Relaxed structures from a DFT study of a Si dangling bond (backed by two Si and one O) near the interface of HfSiO4 on Si(001)

They can include metastable forms and reference structures, such as a clean host or a free molecule. Learned potentials proposed many of the starting structures, and made any amorphous part.

A reaction's end (H5Hf19O89Si123, net moment 1 μB), relaxed in r2SCAN:
236
Lattice="10.8885 0 0 0 10.8885 0 -1.2979 0.0441 32.6726" pbc="T T T"
O 3.387 2.109 0.002
O 9.32 1.408 0.1
O 3.64 6.809 0.105
O 1.339 3.953 0.174
Si 5.684 10.309 0.447
Si 4.871 5.78 0.473
Si 8.152 2.443 0.634
Si 0.235 5.135 0.585
Si 7.47 8.684 0.642
Si 10.424 0.351 0.72
Si 2.56 7.905 0.685
Si 2.352 2.979 1.04
Si 6.531 1.246 1.826
Si 9.325 4.121 1.797
Si 6.498 6.892 1.806
Si 3.845 9.555 1.791
Si 9.225 9.601 1.917
Si 1.05 1.427 2.132
Si 3.927 4.268 2.084
Si 1.108 6.749 2.067
Si 7.914 5.498 3.117
Si 5.252 2.705 3.223
Si 10.58 8.195 3.249
Si 2.506 10.884 3.247
Si 7.895 0.038 3.333
Si 5.127 8.177 3.257
Si 10.581 2.844 3.372
Si 2.508 5.521 3.469
Si 3.838 1.389 4.605
Si 6.607 4.11 4.557
Si 9.219 6.829 4.591
Si 1.112 9.539 4.599
Si 6.507 9.539 4.633
Si 9.239 1.43 4.68
Si 1.096 4.13 4.728
Si 3.852 6.897 4.751
Si 5.169 0.036 5.983
Si 10.643 0.037 5.95
Si 2.469 2.722 5.994
Si 7.904 2.791 6.01
Si 5.236 5.457 5.962
Si 10.591 5.513 5.994
Si 2.444 8.237 6.033
Si 7.876 8.175 5.972
Si 6.533 1.407 7.33
Si 3.84 4.112 7.312
Si 1.072 6.858 7.348
Si 9.265 9.559 7.296
Si 1.099 1.374 7.359
Si 9.265 4.138 7.375
Si 6.55 6.817 7.371
Si 3.81 9.592 7.382
Si 7.902 0.027 8.649
Si 2.459 5.478 8.646
Si 2.45 0.043 8.74
Si -0.262 2.754 8.7
Si 5.183 2.764 8.679
Si 7.906 5.477 8.74
Si -0.283 8.217 8.681
Si 5.169 8.193 8.703
Si 9.231 1.383 10.034
Si 1.124 4.128 10.034
Si 3.785 6.828 10.05
Si 6.559 9.562 10.043
Si 3.84 1.423 10.052
Si 6.522 4.106 10.077
Si 9.266 6.869 10.064
Si 1.075 9.543 10.068
Si -0.308 0.018 11.38
Si 5.199 0.05 11.385
Si 7.86 2.71 11.418
Si 2.505 2.797 11.393
Si -0.24 5.5 11.373
Si 5.15 5.484 11.409
Si 2.43 8.176 11.428
Si 7.898 8.205 11.429
Si 1.112 1.391 12.63
Si 9.256 4.126 12.66
Si 3.839 9.569 12.715
Si 6.5 1.366 12.85
Si 3.839 4.135 12.832
Si 1.078 6.819 12.827
Si 6.502 6.844 12.767
Si 9.24 9.573 12.807
Si -0.224 2.764 13.92
Si 2.447 0.051 13.993
Si 7.86 5.411 14.032
Si 5.173 8.258 14.133
Si 5.159 2.753 14.236
Si 2.473 5.486 14.199
Si -0.314 8.188 14.166
Si 7.858 10.876 14.215
Si 9.329 1.463 15.297
Si 1.057 4.044 15.409
Si 9.092 6.831 15.426
Si 1.158 9.585 15.402
Si 3.668 1.386 15.5
Si 3.862 6.881 15.54
Si 6.608 4.085 15.564
Si 6.522 9.504 15.682
Si -0.116 0.215 16.616
Si -0.503 5.301 16.57
Si 5.626 5.882 16.703
Si 8.354 2.98 16.782
Si 2.737 8.529 16.805
Si 4.893 10.794 16.819
Si 2.019 2.461 16.877
Si 7.319 7.551 16.867
O 9.362 4.207 17.255
O 0.905 1.295 17.416
O 3.843 9.643 17.54
H 9.991 10.346 17.624
O 0.317 6.175 17.673
O 5.344 0.826 18.11
O 8.178 2.061 18.096
H 5.256 5.532 18.097
O 2.073 8.2 18.276
O 2.386 3.008 18.362
O 7.614 7.543 18.492
Hf 0.564 7.171 19.294
O 3.126 0.642 19.613
Si 4.758 1 19.599
O -0.352 0.459 19.831
O 9.888 8.561 19.768
Hf 3.174 9.408 19.837
Hf 8.804 1.737 19.939
Hf 1.483 2.088 19.918
O 9.785 5.887 20.001
O -0.156 3.253 20.123
O 4.13 7.729 20.104
O 5.061 2.441 20.238
O 7.484 0.392 20.302
O 4.294 5.04 20.253
O 1.91 6.257 20.332
Hf 8.22 7.291 20.339
O 1.248 9.236 20.314
O 8.288 3.646 20.462
Si -0.255 9.848 20.49
O 5.175 10.531 20.459
Si 9.689 4.388 20.708
Si 3.482 6.365 20.734
Si 4.19 3.608 20.999
O 2.653 3.151 21.07
O 7.57 8.982 21.261
Si 6.593 10.356 21.421
O 7.007 6.223 21.647
O 1.349 0.946 21.871
O 3.143 9.754 22.038
O 9.291 1.669 22.112
O -0.654 9.903 22.056
O 9.946 4.726 22.285
O 3.591 6.561 22.319
O 9.255 7.354 22.352
O 4.848 3.872 22.497
O 5.707 9.229 22.593
Si 2.633 0.289 22.684
O 6.876 0.544 22.655
O 3.804 1.345 22.907
Si 7.97 1.657 23.114
Si 9.623 6.021 23.212
Hf 7.31 7.992 23.175
Hf -0.212 0.403 23.285
Hf 6.496 5.048 23.288
Hf 4.094 8.195 23.297
O 7.229 3.066 23.392
O 5.703 6.95 23.89
O 8.21 5.856 24.036
O 2.044 8.004 24
O 1.825 10.892 24.078
Hf 4.58 2.638 24.186
O 0.001 6.185 24.184
O 8.86 0.992 24.348
O 7.8 9.11 24.667
Si 1.308 6.825 24.859
O -0.265 10.023 24.938
O 5.582 1.197 25.06
O 5.582 4.367 25.163
O 2.418 5.676 25.175
O 3.965 9.202 25.173
O 3.011 3.123 25.313
Hf 1.733 9.432 25.686
Hf 8.827 10.318 25.755
Si 2.503 4.403 26.167
O 0.944 7.685 26.185
Si 5.848 1.047 26.622
Si 4.513 9.208 26.701
O 7.404 0.669 26.941
O 9.797 1.157 26.94
O 1.027 4.303 26.882
O 5.653 8.104 27.05
O 1.263 10.708 27.128
Hf 5.638 4.383 27.169
O 5.052 10.659 27.206
O 5.52 2.457 27.305
O 3.533 4.647 27.434
O 9.008 9.185 27.382
O 3.162 9.05 27.554
O 7.562 4.63 27.69
Si 0.203 0.762 27.761
O 1.07 2.05 28.339
Si 5.853 7.594 28.603
Hf 8.407 1.061 28.67
Hf 0.526 4.127 28.713
O 5.212 6.098 28.656
O 9.515 3.152 28.874
O 7.452 7.618 28.935
Si 8.506 8.86 28.865
Si 8.54 4.507 28.961
O -1.059 5.555 29.049
O -0.535 0.246 29.144
O 3.462 0.965 29.068
Si 2.23 1.814 29.515
O 7.891 10.218 29.488
O 5.123 3.75 29.598
O 5.034 8.526 29.612
Hf 3.607 9.901 29.632
O 7.089 2.018 29.711
Hf 3.651 5.085 29.705
O 1.486 5.748 29.675
O 2.318 3.409 29.828
O -1.039 8.463 29.782
O 1.848 9.203 30.001
O 7.618 4.478 30.296
Si 6.456 3.316 30.42
Hf -0.07 6.811 30.492
O 1.405 1.004 30.708
Hf 0.192 10.022 30.699
O 4.007 10.49 31.53
H 1.692 1.416 31.644
O 3.943 5.343 31.607
O -1.167 5.927 31.791
O 0.419 8.255 31.933
H 6.611 8.329 31.947
O 6.095 3.082 31.967
O -0.89 10.74 32.135
H 3.002 2.465 32.63

A reaction's end (H5Hf19O89Si123, net moment 1 μB), relaxed in r2SCAN:
236
Lattice="10.8885 0 0 0 10.8885 0 -1.2979 0.0441 32.6726" pbc="T T T"
O 9.247 1.434 0.14
O 1.256 3.896 0.116
O 3.565 6.784 0.065
Si 4.814 5.764 0.43
Si 5.683 10.27 0.399
H 2.891 10.548 0.375
Si 0.263 5.171 0.452
Si 8.102 2.504 0.625
Si 7.456 8.661 0.617
Si 10.358 0.357 0.685
Si 2.5 7.875 0.699
Si 2.355 2.913 0.857
Si 3.628 9.758 1.511
Si 9.32 4.181 1.729
Si 6.476 1.26 1.763
Si 6.44 6.895 1.77
Si 9.194 9.59 1.89
Si 3.859 4.224 1.995
Si 1.037 1.425 2.059
Si 1.073 6.704 2.063
Si 7.878 5.504 3.083
Si 5.194 2.703 3.168
Si 10.552 8.179 3.223
Si 7.857 0.057 3.277
Si 10.572 2.862 3.293
Si 5.14 8.173 3.272
Si 2.447 10.889 3.251
Si 2.491 5.478 3.432
Si 6.565 4.101 4.507
Si 3.802 1.393 4.579
Si 9.222 1.445 4.61
Si 9.178 6.83 4.564
Si 1.073 9.525 4.582
Si 6.49 9.567 4.609
Si 1.068 4.117 4.697
Si 3.816 6.891 4.705
Si 10.607 0.045 5.922
Si 5.211 5.453 5.935
Si 5.139 0.042 5.968
Si 2.435 2.719 5.984
Si 7.877 2.788 5.967
Si 10.563 5.505 5.969
Si 2.416 8.225 6.015
Si 7.849 8.184 5.958
Si 1.067 1.368 7.343
Si 6.512 1.409 7.306
Si 3.812 4.112 7.295
Si 9.232 4.132 7.347
Si 1.044 6.848 7.329
Si 6.518 6.819 7.346
Si 9.239 9.567 7.28
Si 3.783 9.586 7.361
Si 7.874 0.029 8.644
Si 2.433 5.476 8.643
Si 2.423 0.037 8.73
Si -0.293 2.752 8.691
Si 5.162 2.765 8.668
Si 7.879 5.475 8.724
Si -0.304 8.217 8.67
Si 5.143 8.192 8.697
Si 3.817 1.419 10.039
Si 9.206 1.381 10.03
Si 1.098 4.122 10.027
Si 3.761 6.826 10.046
Si 6.534 9.561 10.038
Si 6.498 4.106 10.069
Si 9.243 6.865 10.05
Si 1.052 9.539 10.063
Si -0.329 0.016 11.382
Si 5.175 0.049 11.386
Si 7.838 2.711 11.42
Si 2.485 2.793 11.393
Si -0.263 5.498 11.372
Si 5.128 5.481 11.411
Si 2.409 8.175 11.433
Si 7.877 8.201 11.427
Si 1.094 1.387 12.634
Si 9.237 4.124 12.664
Si 3.82 9.566 12.72
Si 6.478 1.365 12.85
Si 3.82 4.132 12.834
Si 1.058 6.813 12.828
Si 6.484 6.839 12.768
Si 9.222 9.568 12.806
Si -0.24 2.764 13.93
Si 2.43 0.048 14.007
Si 7.842 5.407 14.045
Si 5.158 8.254 14.142
Si 5.142 2.753 14.246
Si 2.456 5.483 14.209
Si -0.332 8.182 14.169
Si 7.838 10.873 14.214
Si 9.308 1.457 15.296
Si 1.044 4.041 15.423
Si 9.077 6.828 15.434
Si 1.141 9.571 15.407
Si 3.656 1.385 15.509
Si 6.594 4.08 15.581
Si 3.846 6.879 15.551
Si 6.512 9.501 15.687
Si -0.141 0.201 16.611
Si -0.511 5.307 16.585
Si 5.612 5.882 16.716
Si 8.349 2.972 16.8
Si 2.726 8.53 16.825
Si 4.886 10.792 16.825
Si 2.003 2.449 16.893
Si 7.311 7.549 16.889
O 9.35 4.209 17.256
O 0.887 1.279 17.38
O 3.84 9.641 17.526
H 9.966 10.342 17.625
O 0.313 6.189 17.67
O 5.346 0.819 18.111
O 8.196 2.04 18.101
H 5.238 5.529 18.108
O 2.062 8.209 18.288
O 2.369 2.983 18.375
O 7.617 7.539 18.502
Hf 0.567 7.165 19.315
O 3.135 0.637 19.619
Si 4.768 0.993 19.607
O -0.326 0.445 19.84
O 9.897 8.56 19.773
Hf 3.181 9.41 19.895
Hf 8.824 1.716 19.958
Hf 1.502 2.09 19.981
O 9.797 5.879 20.003
O -0.132 3.254 20.143
O 4.139 7.724 20.091
O 5.076 2.439 20.231
O 4.317 5.036 20.245
O 7.494 0.379 20.299
O 1.929 6.242 20.32
O 1.255 9.207 20.347
O 8.306 3.631 20.447
Hf 8.227 7.283 20.365
Si -0.245 9.837 20.512
O 5.186 10.528 20.469
Si 9.697 4.382 20.716
Si 3.5 6.358 20.731
Si 4.226 3.611 21.007
O 2.685 3.161 21.095
O 7.586 8.981 21.272
Si 6.607 10.353 21.439
O 7.031 6.216 21.651
O 1.374 0.94 21.891
O 9.321 1.653 22.107
O 3.156 9.751 22.052
O -0.642 9.897 22.074
O 9.941 4.722 22.291
O 3.606 6.553 22.313
O 9.28 7.352 22.346
O 4.891 3.872 22.496
O 5.721 9.233 22.602
Si 2.656 0.286 22.717
O 6.903 0.557 22.652
O 3.83 1.338 22.913
Si 8.008 1.657 23.123
Si 9.645 6.025 23.219
Hf 7.332 7.995 23.196
Hf -0.193 0.386 23.319
Hf 6.537 5.032 23.323
Hf 4.116 8.178 23.315
O 7.317 3.095 23.369
O 5.723 6.953 23.895
O 2.061 7.986 24.004
O 8.235 5.89 24.052
O 1.845 10.89 24.108
Hf 4.584 2.66 24.192
O 0.03 6.17 24.178
O 8.895 0.986 24.354
O 7.822 9.132 24.662
Si 1.338 6.801 24.863
O 5.682 1.278 25.01
O -0.243 10.007 24.955
O 5.617 4.369 25.159
O 2.443 5.648 25.174
O 3.967 9.177 25.159
O 3.017 3.097 25.313
Hf 1.74 9.409 25.722
Hf 8.852 10.308 25.799
Si 2.53 4.38 26.179
O 0.97 7.65 26.194
Si 5.905 1.073 26.576
Si 4.536 9.228 26.68
O 7.443 0.674 26.928
O 1.065 4.267 26.894
O -1.063 1.127 26.96
O 5.659 8.121 27.053
O 5.078 10.686 27.066
Hf 5.7 4.398 27.201
O 1.184 10.558 27.244
O 5.591 2.469 27.292
O 3.584 4.617 27.419
O 8.975 9.15 27.398
O 3.17 9.07 27.519
O 7.622 4.68 27.711
Si 0.196 0.721 27.83
O 1.123 1.985 28.338
O 5.197 6.113 28.645
Si 5.811 7.617 28.615
Hf 8.406 1.067 28.691
Hf 0.596 4.075 28.737
O 9.567 3.18 28.871
Si 8.479 8.865 28.9
O 3.547 0.824 28.986
Si 8.64 4.57 28.963
O -0.935 5.588 29.026
O 7.396 7.646 28.992
O -0.586 0.272 29.211
Si 2.327 1.687 29.489
O 5.238 3.781 29.539
O 7.835 10.234 29.467
O 1.608 5.694 29.62
O 4.919 8.539 29.576
Hf 3.373 9.766 29.641
Hf 3.673 5.029 29.691
O 7.164 2.051 29.782
O 2.415 3.299 29.789
O -1.072 8.49 29.808
O 1.655 8.769 29.966
O 7.716 4.532 30.305
Si 6.54 3.382 30.419
Hf 0.15 6.964 30.386
O 1.597 0.667 30.545
Hf 0.217 10.062 30.773
O 3.944 10.314 31.508
O 3.958 5.362 31.588
O -0.954 6 31.696
H 6.596 8.295 31.927
H 1.881 1.475 32.003
O 6.118 3.193 31.958
O 0.325 8.328 32.032
O -1.054 10.781 32.038
O 2.12 2.277 32.499

A reaction's end (H5Hf19O89Si123, net moment 1 μB), relaxed in r2SCAN:
236
Lattice="10.8885 0 0 0 10.8885 0 -1.2979 0.0441 32.6726" pbc="T T T"
O 9.256 1.443 0.137
O 1.236 3.926 0.132
O 3.574 6.796 0.066
Si 4.81 5.767 0.436
Si 5.694 10.262 0.39
H 2.939 10.599 0.384
Si 0.252 5.208 0.452
Si 8.109 2.51 0.627
Si 7.469 8.659 0.613
Si 10.368 0.361 0.67
Si 2.507 7.89 0.698
Si 2.336 2.931 0.842
Si 3.636 9.773 1.504
Si 9.322 4.194 1.727
Si 6.486 1.258 1.762
Si 6.446 6.895 1.766
Si 9.205 9.594 1.883
Si 1.051 1.423 2.044
Si 3.853 4.222 2
Si 1.081 6.72 2.066
Si 7.88 5.508 3.084
Si 2.457 0.005 3.249
Si 5.2 2.702 3.168
Si 10.559 8.19 3.225
Si 7.867 0.056 3.274
Si 10.585 2.868 3.278
Si 5.144 8.179 3.264
Si 2.49 5.484 3.434
Si 6.568 4.106 4.506
Si 3.808 1.396 4.58
Si 9.233 1.45 4.601
Si 9.184 6.837 4.562
Si 1.08 9.534 4.583
Si 6.496 9.567 4.605
Si 1.071 4.119 4.696
Si 3.824 6.894 4.7
Si 10.613 0.052 5.92
Si 5.214 5.457 5.935
Si 5.146 0.044 5.965
Si 2.441 2.723 5.984
Si 7.886 2.791 5.96
Si 10.567 5.509 5.966
Si 2.423 8.23 6.011
Si 7.855 8.189 5.957
Si 1.072 1.373 7.343
Si 6.521 1.413 7.302
Si 3.818 4.117 7.294
Si 9.237 4.136 7.344
Si 6.524 6.823 7.345
Si 1.051 6.852 7.325
Si 9.245 9.572 7.278
Si 3.79 9.589 7.358
Si 7.88 0.033 8.642
Si 2.438 5.48 8.642
Si 2.429 0.04 8.728
Si -0.288 2.757 8.69
Si 5.17 2.769 8.665
Si 7.885 5.479 8.722
Si -0.298 8.222 8.667
Si 5.149 8.196 8.696
Si 3.823 1.423 10.037
Si 9.211 1.386 10.028
Si 1.103 4.127 10.026
Si 3.766 6.83 10.044
Si 9.249 6.87 10.048
Si 6.54 9.565 10.036
Si 6.504 4.11 10.067
Si 1.058 9.543 10.061
Si -0.323 0.02 11.38
Si 5.18 0.052 11.385
Si 7.843 2.715 11.419
Si 2.491 2.797 11.391
Si -0.258 5.503 11.371
Si 5.134 5.485 11.41
Si 2.414 8.179 11.432
Si 7.883 8.205 11.425
Si 1.1 1.391 12.632
Si 9.242 4.129 12.662
Si 3.826 9.571 12.719
Si 6.483 1.369 12.849
Si 3.825 4.136 12.833
Si 1.063 6.817 12.827
Si 6.489 6.843 12.766
Si 9.227 9.572 12.805
Si -0.234 2.768 13.929
Si 2.435 0.052 14.007
Si 7.847 5.411 14.044
Si 5.163 8.258 14.142
Si 5.147 2.757 14.245
Si 2.461 5.487 14.208
Si -0.327 8.185 14.168
Si 7.843 10.877 14.213
Si 9.313 1.462 15.294
Si 1.049 4.045 15.422
Si 9.081 6.832 15.433
Si 1.146 9.575 15.406
Si 3.661 1.389 15.509
Si 6.599 4.084 15.58
Si 3.851 6.883 15.55
Si 6.517 9.505 15.687
Si -0.137 0.205 16.608
Si -0.506 5.311 16.585
Si 5.617 5.886 16.716
Si 8.354 2.975 16.799
Si 2.73 8.534 16.826
Si 4.891 10.796 16.825
Si 2.006 2.452 16.893
Si 7.316 7.553 16.889
O 9.355 4.213 17.254
O 0.891 1.283 17.377
O 3.845 9.645 17.525
H 9.969 10.345 17.622
O 0.317 6.194 17.669
O 5.349 0.823 18.111
O 8.202 2.043 18.099
H 5.242 5.533 18.107
O 2.067 8.214 18.288
O 2.37 2.986 18.376
O 7.621 7.544 18.502
Hf 0.57 7.17 19.315
O 3.138 0.641 19.619
Si 4.771 0.998 19.608
O -0.322 0.45 19.84
O 9.9 8.566 19.773
Hf 3.184 9.415 19.898
Hf 8.827 1.72 19.959
Hf 1.504 2.094 19.983
O 9.8 5.884 20.003
O -0.128 3.259 20.144
O 4.141 7.729 20.097
O 5.078 2.444 20.23
O 4.319 5.041 20.245
O 7.496 0.384 20.298
O 1.931 6.246 20.32
O 1.258 9.212 20.347
O 8.309 3.636 20.444
Hf 8.23 7.289 20.366
Si -0.242 9.842 20.513
O 5.188 10.533 20.471
Si 9.7 4.387 20.716
Si 3.501 6.362 20.734
Si 4.229 3.616 21.006
O 2.688 3.166 21.096
O 7.588 8.986 21.273
Si 6.609 10.359 21.441
O 7.035 6.22 21.649
O 1.376 0.944 21.893
O 9.324 1.657 22.106
O 3.157 9.756 22.054
O -0.639 9.902 22.074
O 9.943 4.727 22.291
O 3.604 6.553 22.316
O 9.284 7.358 22.346
O 4.894 3.877 22.495
O 5.723 9.24 22.604
Si 2.657 0.291 22.721
O 6.907 0.564 22.652
O 3.831 1.344 22.915
Si 8.012 1.664 23.123
Si 9.648 6.03 23.22
Hf 7.334 8.002 23.198
Hf -0.191 0.39 23.322
Hf 6.542 5.037 23.321
Hf 4.116 8.181 23.315
O 7.328 3.106 23.364
O 5.725 6.958 23.893
O 2.061 7.987 24.008
O 8.236 5.898 24.053
O 1.847 10.896 24.112
Hf 4.577 2.671 24.191
O 0.031 6.172 24.181
O 8.898 0.992 24.354
O 7.826 9.141 24.66
Si 1.337 6.804 24.868
O 5.69 1.3 25.002
O -0.241 10.012 24.957
O 5.617 4.377 25.16
O 2.439 5.649 25.187
O 3.965 9.175 25.156
O 3.013 3.099 25.32
Hf 1.738 9.413 25.729
Hf 8.856 10.314 25.802
Si 2.526 4.379 26.188
O 0.969 7.654 26.198
Si 5.913 1.083 26.566
Si 4.535 9.234 26.677
O 7.449 0.687 26.92
O 1.065 4.262 26.91
O -1.059 1.129 26.965
O 5.096 10.687 27.039
O 5.643 8.114 27.056
Hf 5.707 4.404 27.2
O 5.601 2.477 27.29
O 1.161 10.534 27.268
O 3.584 4.611 27.428
O 8.961 9.152 27.4
O 3.163 9.095 27.511
O 7.625 4.684 27.719
Si 0.191 0.719 27.848
O 1.139 1.977 28.339
Si 5.789 7.627 28.623
Hf 8.398 1.071 28.693
O 5.19 6.114 28.655
Hf 0.599 4.053 28.752
O 9.566 3.176 28.878
Si 8.464 8.867 28.903
O 3.62 0.838 28.962
Si 8.645 4.571 28.969
O -0.924 5.581 29.027
O 7.374 7.655 28.999
O -0.605 0.293 29.227
Si 2.363 1.648 29.467
O 5.243 3.783 29.544
O 7.823 10.238 29.467
O 1.614 5.662 29.629
O 4.881 8.542 29.572
Hf 3.328 9.782 29.643
Hf 3.674 5.024 29.678
O 7.165 2.051 29.796
O 2.44 3.259 29.814
O -1.084 8.486 29.804
O 1.632 8.688 29.96
O 7.721 4.533 30.312
O 1.674 0.499 30.405
Si 6.545 3.385 30.424
Hf 0.168 6.975 30.372
Hf 0.217 10.046 30.759
O 3.966 10.293 31.503
O 3.924 5.303 31.602
O -0.953 6.025 31.694
H 6.608 8.291 31.923
O 6.109 3.194 31.963
O 0.322 8.336 32.041
O -1.039 10.793 32.027
H 2.737 2.802 32.111
O 1.987 2.259 32.375

A reaction's end (H5Hf19O89Si123, net moment 1 μB), relaxed in r2SCAN:
236
Lattice="10.8885 0 0 0 10.8885 0 -1.2979 0.0441 32.6726" pbc="T T T"
O 9.193 1.404 0.139
O 1.134 3.911 0.08
O 3.57 6.78 0.081
Si 0.203 5.221 0.448
Si 4.808 5.738 0.419
Si 5.637 10.17 0.486
Si 8.055 2.475 0.624
Si 7.423 8.576 0.638
Si 10.275 0.296 0.684
Si 2.223 2.833 0.7
Si 2.529 7.891 0.727
Si 9.282 4.163 1.716
Si 6.459 1.192 1.784
Si 3.815 4.089 1.847
Si 6.416 6.824 1.809
Si 3.821 9.488 1.858
Si 9.147 9.532 1.909
Si 1 1.359 2.007
Si 1.075 6.701 2.06
Si 5.153 2.65 3.137
Si 7.857 5.453 3.099
Si 10.535 8.144 3.231
Si 2.438 10.859 3.214
Si 10.549 2.812 3.26
Si 5.102 8.118 3.29
Si 7.832 10.885 3.303
Si 2.49 5.384 3.354
Si 6.525 4.051 4.494
Si 3.773 1.357 4.569
Si 9.205 1.404 4.603
Si 9.164 6.788 4.569
Si 1.058 9.502 4.567
Si 6.469 9.505 4.633
Si 1.055 4.069 4.658
Si 3.79 6.79 4.689
Si 10.594 0.012 5.918
Si 5.19 5.402 5.941
Si 2.414 2.687 5.973
Si 7.849 2.744 5.952
Si 10.557 5.458 5.95
Si 7.84 8.143 5.969
Si 2.4 8.17 5.981
Si 5.114 10.891 5.961
Si 1.052 1.337 7.338
Si 6.49 1.371 7.301
Si 3.793 4.07 7.296
Si 9.215 4.093 7.329
Si 1.028 6.812 7.316
Si 6.504 6.776 7.347
Si 3.761 9.537 7.343
Si 9.228 9.533 7.28
Si 2.42 5.448 8.638
Si 7.86 10.887 8.639
Si -0.309 2.722 8.683
Si 5.147 2.73 8.668
Si 7.871 5.439 8.718
Si -0.314 8.184 8.665
Si 5.13 8.159 8.69
Si 2.409 10.887 8.719
Si 3.802 1.384 10.035
Si 9.192 1.355 10.025
Si 1.082 4.097 10.02
Si 3.748 6.8 10.042
Si 9.231 6.836 10.047
Si 6.52 9.532 10.033
Si 6.487 4.077 10.065
Si 1.04 9.511 10.059
Si 5.166 0.023 11.385
Si 7.829 2.689 11.419
Si 2.473 2.77 11.386
Si -0.272 5.476 11.372
Si 5.122 5.46 11.407
Si 2.4 8.154 11.431
Si 7.867 8.179 11.423
Si -0.338 10.883 11.378
Si 1.082 1.371 12.633
Si 9.226 4.106 12.664
Si 3.81 9.547 12.72
Si 6.469 1.345 12.848
Si 3.811 4.114 12.829
Si 1.049 6.796 12.826
Si 6.475 6.822 12.768
Si 9.212 9.55 12.803
Si -0.249 2.752 13.932
Si 2.424 0.037 14.005
Si 7.839 5.397 14.048
Si 5.151 8.241 14.145
Si 5.138 2.743 14.241
Si 2.454 5.473 14.208
Si -0.338 8.169 14.168
Si 7.832 10.859 14.214
Si 9.298 1.447 15.301
Si 1.036 4.038 15.42
Si 9.072 6.822 15.44
Si 1.134 9.563 15.404
Si 3.652 1.38 15.505
Si 6.587 4.075 15.581
Si 3.84 6.872 15.559
Si 6.504 9.494 15.69
Si -0.144 0.195 16.611
Si -0.509 5.309 16.596
Si 5.61 5.876 16.723
Si 8.344 2.973 16.801
Si 2.722 8.535 16.828
Si 4.884 10.798 16.829
Si 1.997 2.448 16.884
Si 7.307 7.548 16.898
O 9.349 4.207 17.255
O 0.888 1.276 17.367
O 3.832 9.652 17.53
H 9.971 10.339 17.635
O 0.31 6.186 17.689
O 5.348 0.828 18.112
O 8.189 2.056 18.112
H 5.236 5.517 18.113
O 2.052 8.226 18.29
O 2.36 2.996 18.363
O 7.619 7.555 18.511
Hf 0.569 7.186 19.324
O 3.145 0.668 19.624
Si 4.779 1.024 19.61
O -0.322 0.482 19.845
O 9.904 8.592 19.783
Hf 3.184 9.442 19.896
Hf 8.831 1.754 19.967
Hf 1.51 2.129 19.988
O 9.798 5.915 20.023
O 4.149 7.76 20.076
O 5.085 2.477 20.223
O -0.122 3.295 20.16
O 7.505 0.421 20.318
O 4.328 5.077 20.253
O 1.939 6.285 20.34
Hf 8.228 7.324 20.38
O 1.262 9.245 20.351
O 8.314 3.668 20.463
Si -0.238 9.873 20.517
O 5.198 10.569 20.485
Si 9.704 4.419 20.738
Si 3.515 6.403 20.738
Si 4.242 3.648 21.01
O 2.7 3.2 21.091
O 7.593 9.023 21.29
Si 6.616 10.399 21.46
O 7.033 6.262 21.668
O 1.39 0.982 21.885
O 9.333 1.7 22.117
O 3.168 9.787 22.054
O -0.629 9.942 22.081
O 9.95 4.765 22.312
O 3.639 6.614 22.316
O 9.287 7.396 22.358
O 4.907 3.908 22.499
O 5.736 9.286 22.628
Si 2.673 0.328 22.71
O 6.919 0.605 22.672
O 3.85 1.377 22.911
Si 8.024 1.707 23.139
Si 9.655 6.073 23.236
Hf 7.351 8.049 23.222
Hf -0.178 0.438 23.318
Hf 6.542 5.082 23.335
Hf 4.133 8.229 23.341
O 7.323 3.14 23.388
O 5.738 7.009 23.925
O 2.093 8.025 24.036
O 1.856 0.05 24.096
O 8.242 5.938 24.066
Hf 4.607 2.691 24.199
O 0.035 6.237 24.196
O 8.92 1.049 24.37
O 7.862 9.201 24.67
Si 1.34 6.859 24.899
O 5.677 1.298 25.044
O -0.222 10.065 24.961
O 5.628 4.412 25.167
O 2.417 5.687 25.224
O 3.981 9.275 25.179
O 3.038 3.142 25.306
Hf 1.736 9.491 25.721
Hf 8.885 10.377 25.821
Si 2.526 4.396 26.199
O 0.965 7.733 26.212
Si 5.916 1.122 26.611
Si 4.549 9.302 26.698
O 7.467 0.737 26.937
O 1.073 4.23 26.923
O -0.998 1.204 27.011
O 5.68 8.203 27.062
O 5.072 10.757 27.146
Hf 5.706 4.447 27.207
O 1.277 10.731 27.192
O 5.593 2.52 27.314
O 3.588 4.653 27.429
O 8.987 9.196 27.4
O 3.187 9.088 27.541
O 7.621 4.714 27.752
Si 0.286 0.83 27.895
O 1.126 2.039 28.605
O 5.219 6.157 28.606
Si 5.829 7.663 28.612
Hf 8.453 1.12 28.694
Hf 0.609 4.09 28.779
O 9.556 3.212 28.92
Si 8.486 8.916 28.903
Si 8.641 4.605 29.004
O 7.406 7.692 28.991
O 3.365 0.788 29.126
O -0.939 5.619 29.071
O -0.563 0.247 29.193
O 7.842 10.288 29.46
O 5.211 3.835 29.563
O 1.613 5.809 29.589
O 4.923 8.539 29.607
Hf 3.344 9.737 29.593
Hf 3.649 5.133 29.662
O 7.154 2.095 29.751
O -1.089 8.512 29.821
Si 2.382 1.781 29.932
O 2.375 3.465 29.873
O 1.613 8.838 29.939
O 7.705 4.564 30.349
Si 6.532 3.416 30.401
Hf 0.139 7.024 30.393
O 1.426 0.791 30.847
Hf 0.189 10.139 30.801
O 3.507 1.937 31.418
H 4.309 2.49 31.408
H 3.78 0.956 31.545
O 3.982 5.406 31.57
O 3.903 10.353 31.577
O -0.981 6.094 31.723
O 6.047 3.132 31.928
H 6.557 8.231 31.94
O -1.189 10.687 32.033
O 0.403 8.407 32.063
